Relaxed point defects in MgAs2 (I4122)

Each is one defect in a periodic cell, named by the atoms that it adds and removes. Nearby atoms may have rearranged, and its site needn't be the most stable one. Unless it was free, the lattice is the bulk crystal's, which may come from another functional.

Mn in place of one As atom (As31Mg16Mn, charge -4, atomic moments summing to 2.4 μB), loosely relaxed in r2SCAN:
48
Lattice="-7.9448 7.9448 0 -7.9448 -7.9448 0 -7.9448 0 9.2043" pbc="T T T"
Mg -8.107 0.193 0.002
Mn -13.245 2.562 0.047
Mg -9.319 4.729 0.333
As -4.528 1.955 0.522
As -11.413 -1.981 0.606
As -3.517 -1.713 0.932
Mg -7.735 -3.85 1.087
As -13.664 0.503 1.55
As -6.114 0.497 1.761
As -9.874 -0.503 1.851
As -9.636 7.738 1.953
Mg -11.888 3.917 2.101
Mg -11.945 -4.041 2.28
As -15.231 2.004 2.753
As -8.25 5.839 2.754
As -7.621 2.053 2.91
As -8.338 -2.045 2.98
Mg -4.04 -0.239 3.253
Mg -11.94 -0.088 3.468
As -13.887 -4.489 4.046
As -9.882 -3.634 4.031
As -13.742 3.52 4.028
As -9.847 4.372 3.982
Mg -15.944 0 4.427
Mg -7.905 0.044 4.719
As -12.287 -6.053 5.064
As -11.41 5.888 5.14
As -11.407 -2.108 5.24
As -12.265 1.933 5.189
Mg -15.779 4.038 5.746
Mg -15.801 -3.995 5.838
As -13.877 0.396 6.225
As -17.874 -0.458 6.252
As -13.774 -7.516 6.384
As -9.897 -0.55 6.432
Mg -11.924 3.945 6.943
Mg -11.937 -4.168 6.959
As -15.395 1.976 7.363
As -16.307 -1.909 7.482
As -16.16 5.937 7.505
As -15.202 -5.901 7.64
Mg -12.025 -0.217 8.113
Mg -19.664 0.198 8.151
As -17.803 -3.502 8.63
As -13.976 3.547 8.618
As -13.594 -3.081 8.828
As -18.751 2.525 9.058
Mg -23.669 -0.044 9.202

Mn in place of one As atom (As31Mg16Mn, charge -3, atomic moments summing to 4.3 μB), loosely relaxed in r2SCAN:
48
Lattice="-7.9448 7.9448 0 -7.9448 -7.9448 0 -7.9448 0 9.2043" pbc="T T T"
As -3.453 -2.034 0.516
As -11.505 -2.02 0.578
As -4.459 1.948 0.575
Mg -9.165 -0.667 0.911
Mg -7.842 -3.947 1.118
Mn -13.101 2.06 1.102
Mg -8.202 3.506 1.069
As -10.596 1.616 1.21
As -13.989 -0.15 1.73
As -5.983 0.399 1.744
As -9.881 7.395 1.776
Mg -11.872 -3.948 2.262
Mg -11.422 3.918 2.321
As -15.283 1.77 2.714
As -8.094 -2.038 2.901
As -8.355 5.787 2.875
As -7.363 1.971 3.017
Mg -11.667 -0.014 3.094
Mg -3.992 -0.045 3.467
As -13.647 3.316 3.821
As -9.781 -3.521 3.929
As -13.775 -4.395 4.112
As -9.84 4.394 4.277
Mg -15.87 -0.12 4.577
Mg -7.767 -0.08 4.629
As -11.338 -1.946 5.011
As -12.227 1.811 5.136
As -12.236 -5.952 5.222
As -11.453 5.954 5.268
Mg -15.7 3.945 5.567
Mg -15.691 -3.811 5.96
As -9.869 -0.383 6.24
As -13.892 0.403 6.271
As -13.761 -7.465 6.432
As -17.908 -0.387 6.418
Mg -11.881 -3.883 6.833
Mg -11.91 3.896 6.932
As -8.295 -1.923 7.329
As -15.464 1.947 7.358
As -15.376 -5.933 7.5
As -16.36 -1.844 7.66
Mg -11.931 -0.014 8.019
Mg -19.803 0.134 8.363
As -17.775 4.49 8.446
As -13.855 -4.274 8.566
As -17.87 -3.557 8.641
As -13.957 3.467 8.59
Mg -15.894 7.904 9.173

Mn in place of one As atom (As31Mg16Mn, charge -1, atomic moments summing to 3.2 μB), relaxed in r2SCAN:
48
Lattice="-7.9448 7.9448 0 -7.9448 -7.9448 0 -7.9448 0 9.2043" pbc="T T T"
Mg -15.792 -0.11 0.029
As -11.435 -2.011 0.595
As -3.336 -1.825 0.629
As -4.391 1.98 0.564
Mg -7.911 -3.995 1.094
Mg -7.929 3.954 1.189
As -9.874 -0.487 1.747
As -13.727 0.335 1.654
As -5.897 0.422 1.716
As -9.735 7.598 1.836
Mg -12.215 4.153 2.077
Mg -11.91 -3.992 2.328
As -15.34 1.901 2.787
As -8.349 -2.047 2.889
As -7.461 1.939 2.871
As -16.29 -2.046 2.962
Mg -11.859 -0.067 3.473
Mg -3.898 0.014 3.454
As -10.016 4.371 3.923
As -9.888 -3.593 4.019
As -13.871 3.448 4.028
As -13.905 -4.457 4.06
Mg -15.913 -0.01 4.602
Mg -7.911 -0.032 4.618
As -11.532 5.921 5.126
As -12.365 -5.969 5.217
As -11.427 -2.082 5.214
As -12.334 1.934 5.191
Mg -15.943 -3.997 5.745
Mg -15.853 3.923 5.752
As -17.971 -0.46 6.306
As -9.891 -0.503 6.317
As -13.898 0.411 6.324
As -5.948 0.427 6.379
Mg -11.918 3.96 6.887
Mg -11.912 -4.059 7.057
As -16.385 -1.974 7.415
As -15.556 -6.038 7.479
As -15.431 1.949 7.506
As -16.258 5.929 7.46
Mg -11.877 -0.004 8.026
Mg -19.843 0.086 8.196
As -17.869 -3.541 8.602
As -13.894 3.507 8.642
As -17.815 4.465 8.661
As -13.663 -3.518 8.94
Mn -21.645 2.086 9.123
Mg -15.816 -0.104 9.2

Mn in place of one As atom (As31Mg16Mn, charge +1, atomic moments summing to 4.3 μB), relaxed in r2SCAN:
48
Lattice="-7.9448 7.9448 0 -7.9448 -7.9448 0 -7.9448 0 9.2043" pbc="T T T"
Mg -7.935 7.872 0.052
As -3.443 -1.934 0.493
As -11.389 -2.043 0.649
Mn -13.504 1.988 0.581
As -4.383 1.984 0.57
Mg -7.939 -3.905 1.091
Mg -7.914 3.953 1.17
As -9.86 -0.454 1.723
As -5.932 0.455 1.711
As -13.897 -0.054 1.812
As -9.9 7.496 1.777
Mg -11.891 -4.02 2.342
Mg -12.047 4.418 2.415
As -15.355 1.835 2.707
As -8.312 -1.987 2.871
As -7.475 1.972 2.89
As -8.439 5.876 2.93
Mg -11.82 -0.025 3.444
Mg -3.953 0.061 3.463
As -13.891 3.387 3.946
As -13.903 -4.401 4.035
As -9.856 -3.523 4.006
As -9.998 4.349 4.067
Mg -15.858 -0.071 4.576
Mg -7.896 0.004 4.621
As -12.353 -5.907 5.193
As -11.384 -1.988 5.173
As -12.351 1.927 5.154
As -11.544 5.954 5.172
Mg -15.84 3.961 5.725
Mg -15.859 -3.912 5.771
As -9.855 -0.456 6.342
As -17.943 -0.386 6.278
As -13.902 0.421 6.31
As -13.893 -7.367 6.401
Mg -11.822 -3.953 6.901
Mg -11.899 3.905 6.884
As -16.382 -1.911 7.413
As -15.42 1.991 7.455
As -16.255 5.952 7.476
As -15.352 -5.813 7.643
Mg -19.992 -0.447 7.932
Mg -11.891 0.042 8.003
As -13.896 -3.926 8.537
As -17.846 -3.528 8.569
As -13.878 3.51 8.634
As -17.806 4.42 8.622
Mg -15.856 0.011 9.175

Mn in place of one As atom (As31Mg16Mn, charge +3, atomic moments summing to 4.5 μB), loosely relaxed in r2SCAN:
48
Lattice="-7.9448 7.9448 0 -7.9448 -7.9448 0 -7.9448 0 9.2043" pbc="T T T"
As -3.571 -2.163 0.639
As -11.463 -2.067 0.585
As -4.361 1.845 0.583
As -12.917 1.627 0.91
Mg -8.076 -4.196 1.097
Mg -7.92 3.811 1.123
As -9.856 -0.558 1.666
As -5.952 0.34 1.712
As -9.93 7.324 1.724
Mn -11.711 3.5 2.217
Mg -11.98 -4.036 2.289
As -14.953 1.638 2.441
Mg -5.563 -2.141 2.769
As -8.399 5.783 2.833
As -8.375 -2.126 2.865
As -7.509 1.853 2.879
Mg -3.72 0.255 3.469
Mg -11.553 0.02 3.557
As -13.935 3.329 3.907
As -13.962 -4.498 3.996
As -9.918 -3.685 3.994
As -9.996 4.313 3.974
Mg -15.759 -0.208 4.494
Mg -7.983 -0.083 4.642
As -11.581 5.882 5.036
As -11.459 -2.13 5.137
As -12.323 1.949 5.148
As -12.435 -5.971 5.226
Mg -15.962 -4.03 5.687
Mg -15.915 3.824 5.74
As -17.976 -0.475 6.209
As -13.858 0.369 6.246
As -6.008 0.411 6.335
As -9.944 -0.61 6.362
Mg -11.957 -4.038 6.943
Mg -11.939 3.95 6.875
As -16.417 -2.015 7.345
As -15.385 1.877 7.444
As -15.464 -5.955 7.458
As -16.377 5.77 7.527
Mg -20.016 -0.169 8.078
Mg -11.978 -0.171 8.058
As -17.904 -3.562 8.55
As -13.854 3.386 8.64
As -13.891 -4.532 8.721
As -17.926 4.209 8.674
Mg -8.334 0.05 8.996
Mg -15.855 -0.108 9.109
